Relaxed point defects in BrMgIAsBi (R3m)

Each is one defect in a periodic cell, named by the atoms that it adds and removes. Nearby atoms may have rearranged, and its site needn't be the most stable one. Unless it was free, the lattice is the bulk crystal's, which may come from another functional.

Bi in place of one I atom (As14Bi15Br14I13Mg14, charge -2), relaxed in r2SCAN+rVV10:
70
Lattice="-7.9798 -6.9107 0 1.995 -10.3661 0 -3.9899 -2.3036 22.8796" pbc="T T T"
Br -3.967 -13.82 0.09
Br -5.954 -10.358 0.083
Br -1.974 -10.353 0.086
Br -7.948 -6.902 0.086
Br -3.966 -6.901 0.092
Br 0.021 -6.901 0.087
Br -1.974 -3.458 0.095
Mg -5.963 -12.661 1.536
Mg -1.971 -12.661 1.533
Mg -3.963 -9.204 1.539
Mg 0.024 -9.206 1.528
Mg -5.962 -5.755 1.545
Mg -1.975 -5.749 1.548
Mg 0.024 -2.295 1.528
I -5.969 -14.961 3.265
I -3.968 -11.51 3.265
I 0.022 -11.507 3.258
I -5.965 -8.059 3.267
I -1.972 -8.053 3.268
I -3.975 -4.591 3.271
I 0.024 -4.593 3.267
As -5.978 -10.377 6.721
As -1.985 -10.37 6.734
As -7.964 -6.91 6.723
As -3.981 -6.908 6.733
As 0.013 -6.913 6.736
As -1.992 -3.451 6.726
As -3.98 -13.821 6.756
Bi -6.001 -12.663 8.277
Bi -1.998 -12.662 8.28
Bi -7.989 -9.214 8.252
Bi -4.009 -9.215 8.257
Bi -0.002 -9.22 8.263
Bi -5.996 -5.765 8.275
Bi -2.002 -5.749 8.262
Br -6.008 -14.995 11.42
Br -4.014 -11.535 11.422
Br -2.023 -8.076 11.359
Br -4.004 -4.614 11.42
Br -7.989 -11.514 11.465
Br -6.032 -8.08 11.464
Br -2.01 -1.189 11.468
Mg -7.978 -13.824 12.841
Mg -4.014 -13.833 12.825
Mg -2.028 -10.415 12.844
Mg -4.036 -6.902 12.839
Mg -7.98 -7.191 13.242
Mg -6.279 -10.257 13.272
Mg -9.77 -10.218 13.272
I -8.056 -16.091 14.525
I -3.96 -9.21 14.528
I -2.036 -5.835 14.538
I -6.003 -12.769 14.585
I -2.113 -12.653 14.593
I -5.944 -5.713 14.573
Bi -8.011 -9.196 15.274
As -9.997 -10.362 17.607
As -5.985 -10.358 17.583
As -7.958 -6.84 17.635
As -2.034 -10.32 17.785
As -3.934 -6.866 17.825
As -7.964 -13.864 17.866
As -4.007 -13.834 17.867
Bi -9.912 -8.066 19.147
Bi -7.964 -11.435 19.18
Bi -5.988 -8.083 19.169
Bi -3.986 -11.499 19.332
Bi -9.961 -14.982 19.376
Bi -5.947 -14.99 19.418
Bi -3.976 -4.579 19.385

Bi in place of one I atom (As14Bi15Br14I13Mg14, charge +1, atomic moments summing to 0.7 μB), relaxed in r2SCAN+rVV10:
70
Lattice="-7.9798 -6.9107 0 1.995 -10.3661 0 -3.9899 -2.3036 22.8796" pbc="T T T"
Br -7.93 -7.019 0.038
Br -5.825 -10.373 0.139
Br -1.85 -10.358 0.115
Br -3.733 -13.894 0.182
Br 0.162 -6.908 0.184
Br -1.873 -3.527 0.234
Br -3.805 -6.838 0.254
Mg -6 -5.897 1.344
Mg 0.138 -9.185 1.546
Mg -5.844 -12.698 1.553
Mg -1.802 -12.646 1.578
Mg -7.822 -9.27 1.602
Mg -3.809 -9.227 1.593
Mg -2.027 -5.614 1.991
I -5.72 -15.026 3.264
I -3.813 -11.564 3.289
I 0.16 -11.525 3.31
I -5.796 -7.99 3.294
I -7.728 -11.504 3.384
I -1.811 -8.111 3.354
Bi -3.877 -4.553 4.273
As -2.265 -3.569 6.37
As -4.079 -6.923 6.535
As -8.087 -6.83 6.478
As -4.187 -13.778 6.642
As -5.964 -10.421 6.559
As -2.09 -10.345 6.608
As -0.041 -6.914 6.631
Bi -8.124 -9.236 7.77
Bi -2.113 -12.689 8.061
Bi -4.091 -9.187 8.144
Bi -0.085 -9.234 8.136
Bi -6.097 -5.781 8.082
Bi -2.119 -5.753 8.051
Bi -6.14 -12.613 8.242
Br -6.091 -8.085 11.343
Br -2.072 -8.061 11.349
Br -6.064 -14.975 11.366
Br -8.082 -11.51 11.373
Br -4.056 -11.529 11.36
Br -0.075 -11.533 11.363
Br -4.083 -4.618 11.367
Mg -6.073 -10.373 12.844
Mg -2.066 -10.374 12.845
Mg -8.065 -6.925 12.849
Mg -4.078 -6.917 12.836
Mg -8.062 -13.82 12.85
Mg -4.068 -13.831 12.854
Mg -2.079 -3.462 12.862
I -8.061 -16.126 14.541
I -6.066 -12.671 14.541
I -2.078 -12.672 14.55
I -4.074 -9.217 14.527
I -6.069 -5.772 14.544
I -2.084 -5.771 14.546
I -8.058 -9.22 14.555
As -7.976 -13.798 17.974
As -3.989 -13.804 17.964
As -9.976 -10.35 17.966
As -5.985 -10.339 17.965
As -1.991 -10.34 17.963
As -7.973 -6.889 17.969
As -3.986 -6.902 17.97
Bi -9.949 -14.959 19.505
Bi -5.962 -14.956 19.501
Bi -7.959 -11.494 19.5
Bi -3.969 -11.497 19.491
Bi -9.955 -8.047 19.491
Bi -5.964 -8.046 19.508
Bi -3.973 -4.6 19.495

Bi in place of one I atom (As14Bi15Br14I13Mg14, charge -1, atomic moments summing to 0.7 μB), relaxed in r2SCAN+rVV10:
70
Lattice="-7.9798 -6.9107 0 1.995 -10.3661 0 -3.9899 -2.3036 22.8796" pbc="T T T"
Br -3.955 -13.814 0.063
Br -5.948 -10.353 0.063
Br -1.964 -10.347 0.069
Br -7.938 -6.902 0.064
Br -3.952 -6.896 0.068
Br 0.028 -6.896 0.068
Br -1.957 -3.448 0.068
Mg -5.954 -12.657 1.511
Mg -1.961 -12.659 1.511
Mg -3.958 -9.2 1.518
Mg 0.034 -9.203 1.511
Mg -5.95 -5.75 1.514
Mg -1.967 -5.744 1.523
Mg 0.035 -2.29 1.514
I -5.954 -14.959 3.218
I -3.962 -11.515 3.22
I 0.028 -11.506 3.223
I -5.954 -8.047 3.228
I -1.965 -8.05 3.225
I -3.968 -4.59 3.227
I 0.033 -4.591 3.224
As -3.994 -13.841 6.641
As -5.995 -10.383 6.636
As -2.005 -10.383 6.631
As -7.981 -6.929 6.634
As -3.999 -6.923 6.635
As -0.001 -6.923 6.627
As -2.001 -3.462 6.634
Bi -6.009 -12.684 8.171
Bi -2.021 -12.679 8.173
Bi -8.004 -9.226 8.173
Bi -4.02 -9.226 8.166
Bi -0.024 -9.226 8.157
Bi -6.012 -5.775 8.178
Bi -2.015 -5.768 8.159
Br -6.062 -15.046 11.45
Br -8.027 -11.574 11.412
Br -0.095 -11.527 11.404
Br -2.078 -8.087 11.4
Br -4.043 -4.645 11.432
Br -4.07 -11.556 11.464
Br -6.096 -8.118 11.485
Mg -4.039 -13.881 12.85
Mg -8.021 -13.847 12.868
Mg -2.094 -10.412 12.876
Mg -4.077 -6.924 12.865
Mg -9.803 -10.233 13.047
Mg -8.125 -7.135 13.127
Mg -6.279 -10.364 13.158
I -8.133 -16.091 14.595
I -5.996 -12.794 14.618
I -2.052 -12.704 14.602
I -4.05 -9.219 14.598
I -6.031 -5.793 14.617
I -2.048 -5.748 14.561
Bi -8.007 -9.208 15.187
As -9.915 -10.321 17.813
As -7.899 -6.799 17.848
As -5.881 -10.333 17.857
As -1.961 -10.305 17.92
As -3.894 -6.851 17.913
As -7.909 -13.799 17.951
As -3.943 -13.772 17.97
Bi -7.9 -11.432 19.379
Bi -9.862 -8.022 19.352
Bi -5.906 -8.017 19.379
Bi -9.896 -14.933 19.474
Bi -5.903 -14.932 19.515
Bi -3.904 -11.467 19.494
Bi -3.89 -4.554 19.454
